Relaxed structures: Fm-3m NbC(100) on F-43m BeTe(110)

9 cells of NbC(100) on 4 of BeTe(110), with [01-2] along [1-1-1]; the film is strained by +3.0% and −2.9% in the plane and +0.2% along its normal. The learned potential PET-MAD placed the film on the substrate, for up to three pairs of terminations. DFT then relaxed up to 6 Å on each side of the interface, with the rest of the substrate held and the rest of the film rigid, and the same atoms of each slab alone.

The interface (40 Be, 54 C, 54 Nb and 40 Te atoms), relaxed in r2SCAN+rVV10:
188
Lattice="7.983 5.6448 0 -7.983 5.6448 0 0 0 46.08" pbc="T T F"
Te 0.005 1.301 6.928
Te -3.986 6.946 6.928
Te 0.005 6.946 6.928
Te 3.997 6.946 6.928
Be -1.99 2.413 7.569
Be 2.001 2.413 7.569
Be -1.991 8.058 7.569
Be 2.001 8.058 7.569
Be 0.002 0.013 9.009
Be -3.989 5.658 9.009
Be 0.002 5.658 9.009
Be 3.994 5.658 9.009
Te -5.985 4.237 9.092
Te -1.993 4.237 9.092
Te 1.998 4.237 9.092
Te 5.99 4.237 9.092
Te 0.002 1.399 11.056
Be -1.994 2.812 11.083
Be 1.998 2.812 11.083
Te -3.99 7.044 11.056
Te 0.002 7.044 11.056
Te 3.993 7.044 11.056
Be -1.994 8.457 11.083
Be 1.998 8.457 11.083
Be 0 0 13.053
Te -5.987 4.234 13.053
Te -1.996 4.234 13.053
Te 1.996 4.234 13.053
Te 5.987 4.234 13.053
Be -3.992 5.645 13.053
Be 0 5.645 13.053
Be 3.991 5.645 13.053
Te 0 1.411 15.049
Be -1.996 2.822 15.049
Be 1.996 2.822 15.049
Te -3.992 7.056 15.049
Te 0 7.056 15.049
Te 3.991 7.056 15.049
Be -1.996 8.467 15.049
Be 1.996 8.467 15.049
Be 0 0 17.044
Te -5.987 4.234 17.044
Te -1.996 4.234 17.044
Te 1.996 4.234 17.044
Te 5.987 4.234 17.044
Be -3.992 5.645 17.044
Be 0 5.645 17.044
Be 3.991 5.645 17.044
Te 0 1.411 19.04
Be -1.996 2.822 19.04
Be 1.996 2.822 19.04
Te -3.992 7.056 19.04
Te 0 7.056 19.04
Te 3.991 7.056 19.04
Be -1.996 8.467 19.04
Be 1.996 8.467 19.04
Te 2.005 4.242 21.029
Te 5.98 4.228 21.032
Te -2.002 4.258 21.013
Be 0.011 5.625 21.02
Te 1.998 9.875 21.031
Be -0.007 11.279 21.022
Be -3.995 5.668 21.06
Be 3.99 5.681 21.078
Be -2.008 2.642 22.809
Be 1.97 2.64 22.86
Te -0.03 1.323 23.009
Be -2.06 8.402 22.987
Be 2.105 8.425 22.994
Te -3.99 7.004 23.084
Te 3.991 6.99 23.136
Te 0.02 7.094 23.062
Be 0.006 5.408 24.717
Te 5.937 4.316 24.943
Te -5.955 4.47 24.911
Te 1.822 3.918 25.001
Te -1.933 4.052 24.98
Be 3.876 3.861 26.135
Be -3.842 4.736 26.085
Be 0.021 9.832 26.144
C 3.634 3.592 27.829
C -3.527 4.864 27.802
C 0.935 5.483 27.828
C -1.714 7.339 27.834
C -0.803 2.937 27.874
C 5.379 6.127 27.867
C -6.162 6.737 27.853
C 2.718 7.953 27.859
C 0.054 9.863 27.864
Nb -0.406 0.822 28.019
Nb -3.008 2.625 27.987
Nb 1.356 3.276 27.95
Nb -5.748 4.502 27.963
Nb -1.247 5.15 27.972
Nb 3.13 5.836 28.015
Nb -3.944 7.037 27.997
Nb 0.515 7.599 28.017
Nb -2.118 9.521 27.966
C -0.387 0.771 30.091
C -3.041 2.642 30.084
Nb -0.82 2.97 30.147
C 1.393 3.272 30.098
Nb 3.612 3.589 30.102
C -5.715 4.531 30.096
Nb -3.51 4.845 30.101
C -1.282 5.158 30.084
Nb 0.937 5.449 30.147
C 3.156 5.793 30.091
Nb 5.376 6.086 30.14
Nb -6.151 6.73 30.13
C -3.939 7.036 30.064
Nb -1.725 7.347 30.131
C 0.498 7.652 30.087
Nb 2.725 7.997 30.142
C -2.159 9.541 30.101
Nb 0.054 9.859 30.118
Nb -0.389 0.761 32.315
Nb -3.05 2.65 32.309
Nb 1.388 3.273 32.318
Nb -5.713 4.527 32.314
Nb -1.277 5.151 32.308
Nb 3.163 5.778 32.312
Nb -3.934 7.037 32.303
Nb 0.498 7.665 32.314
Nb -2.158 9.544 32.315
C -0.83 2.957 32.366
C 3.605 3.587 32.355
C -3.494 4.841 32.351
C 0.944 5.469 32.365
C 5.379 6.097 32.366
C -6.153 6.723 32.363
C -1.718 7.346 32.361
C 2.715 7.973 32.364
C 0.056 9.857 32.362
C -0.387 0.763 34.574
C -3.048 2.644 34.574
Nb -0.831 2.958 34.574
C 1.387 3.272 34.574
Nb 3.604 3.585 34.574
C -5.709 4.526 34.574
Nb -3.492 4.84 34.574
C -1.274 5.153 34.574
Nb 0.943 5.467 34.574
C 3.161 5.78 34.574
Nb 5.378 6.094 34.574
Nb -6.153 6.721 34.574
C -3.935 7.035 34.574
Nb -1.718 7.348 34.574
C 0.5 7.662 34.574
Nb 2.717 7.976 34.574
C -2.161 9.544 34.574
Nb 0.056 9.857 34.574
Nb -0.389 0.763 36.772
Nb -3.05 2.645 36.772
C -0.832 2.957 36.828
Nb 1.385 3.272 36.772
C 3.603 3.584 36.828
Nb -5.711 4.526 36.772
C -3.493 4.839 36.828
Nb -1.276 5.154 36.772
C 0.942 5.466 36.828
Nb 3.159 5.781 36.772
C 5.377 6.093 36.828
C -6.154 6.721 36.828
Nb -3.937 7.035 36.772
C -1.719 7.348 36.828
Nb 0.498 7.662 36.772
C 2.716 7.975 36.828
Nb -2.163 9.544 36.772
C 0.055 9.857 36.828
Nb -0.832 2.96 38.893
Nb 3.603 3.587 38.893
Nb -3.493 4.841 38.893
Nb 0.942 5.469 38.893
Nb 5.377 6.096 38.893
Nb -6.154 6.723 38.893
Nb -1.719 7.35 38.893
Nb 2.716 7.978 38.893
Nb 0.055 9.859 38.893
C -0.387 0.763 39.104
C -3.048 2.644 39.104
C 1.387 3.271 39.104
C -5.708 4.526 39.104
C -1.274 5.153 39.104
C 3.161 5.78 39.104
C -3.935 7.035 39.104
C 0.5 7.662 39.104
C -2.161 9.543 39.104

The strained slab of Fm-3m NbC(100) alone (54 C and 54 Nb atoms), relaxed in r2SCAN+rVV10:
108
Lattice="7.983 5.6448 0 -7.983 5.6448 0 0 0 25.6" pbc="T T F"
C -0.824 2.924 7.178
C 3.611 3.552 7.178
C -3.485 4.806 7.178
C 0.95 5.433 7.178
C 5.385 6.061 7.178
C -6.146 6.688 7.178
C -1.711 7.315 7.178
C 2.724 7.942 7.178
C 0.063 9.824 7.178
Nb -0.38 0.729 7.363
Nb -3.041 2.611 7.363
Nb 1.394 3.238 7.363
Nb -5.702 4.493 7.363
Nb -1.267 5.12 7.363
Nb 3.168 5.747 7.363
Nb -3.928 7.002 7.363
Nb 0.507 7.629 7.363
Nb -2.154 9.51 7.363
C -0.38 0.73 9.431
C -3.041 2.611 9.43
C 1.394 3.238 9.431
C -5.702 4.493 9.431
C -1.267 5.12 9.431
C 3.168 5.747 9.431
C -3.928 7.001 9.431
C 0.507 7.629 9.431
C -2.154 9.51 9.431
Nb -0.823 2.925 9.503
Nb 3.612 3.552 9.503
Nb -3.484 4.806 9.503
Nb 0.951 5.433 9.503
Nb 5.386 6.061 9.503
Nb -6.145 6.688 9.503
Nb -1.71 7.315 9.503
Nb 2.725 7.942 9.503
Nb 0.064 9.824 9.503
Nb -0.38 0.73 11.667
Nb -3.042 2.611 11.667
C -0.824 2.925 11.718
Nb 1.394 3.239 11.667
C 3.611 3.552 11.718
Nb -5.702 4.493 11.667
C -3.485 4.806 11.718
Nb -1.267 5.12 11.667
C 0.95 5.434 11.718
Nb 3.168 5.747 11.667
C 5.385 6.061 11.718
C -6.146 6.688 11.718
Nb -3.928 7.001 11.667
C -1.711 7.315 11.718
Nb 0.506 7.629 11.667
C 2.724 7.943 11.718
Nb -2.154 9.511 11.667
C 0.063 9.824 11.718
C -0.38 0.729 13.926
C -3.041 2.611 13.926
Nb -0.823 2.925 13.926
C 1.394 3.238 13.926
Nb 3.612 3.552 13.926
C -5.702 4.493 13.926
Nb -3.484 4.806 13.926
C -1.267 5.12 13.926
Nb 0.951 5.433 13.926
C 3.168 5.747 13.926
Nb 5.386 6.061 13.926
Nb -6.145 6.688 13.926
C -3.928 7.001 13.926
Nb -1.71 7.315 13.926
C 0.507 7.629 13.926
Nb 2.725 7.942 13.926
C -2.154 9.51 13.926
Nb 0.064 9.824 13.926
Nb -0.381 0.73 16.124
Nb -3.042 2.611 16.124
Nb 1.393 3.239 16.124
Nb -5.703 4.493 16.124
Nb -1.268 5.12 16.124
Nb 3.167 5.747 16.124
Nb -3.929 7.002 16.124
Nb 0.506 7.629 16.124
Nb -2.155 9.511 16.124
C -0.825 2.924 16.18
C 3.61 3.551 16.18
C -3.486 4.806 16.18
C 0.949 5.433 16.18
C 5.384 6.06 16.18
C -6.147 6.687 16.18
C -1.712 7.314 16.18
C 2.723 7.942 16.18
C 0.062 9.823 16.18
Nb -0.824 2.926 18.245
Nb 3.611 3.554 18.245
Nb -3.485 4.808 18.245
Nb 0.95 5.435 18.245
Nb 5.385 6.062 18.245
Nb -6.146 6.69 18.245
Nb -1.711 7.317 18.245
Nb 2.724 7.944 18.245
Nb 0.063 9.826 18.245
C -0.379 0.729 18.456
C -3.04 2.611 18.456
C 1.395 3.238 18.456
C -5.701 4.492 18.456
C -1.266 5.12 18.456
C 3.169 5.747 18.456
C -3.927 7.001 18.456
C 0.508 7.628 18.456
C -2.153 9.51 18.456
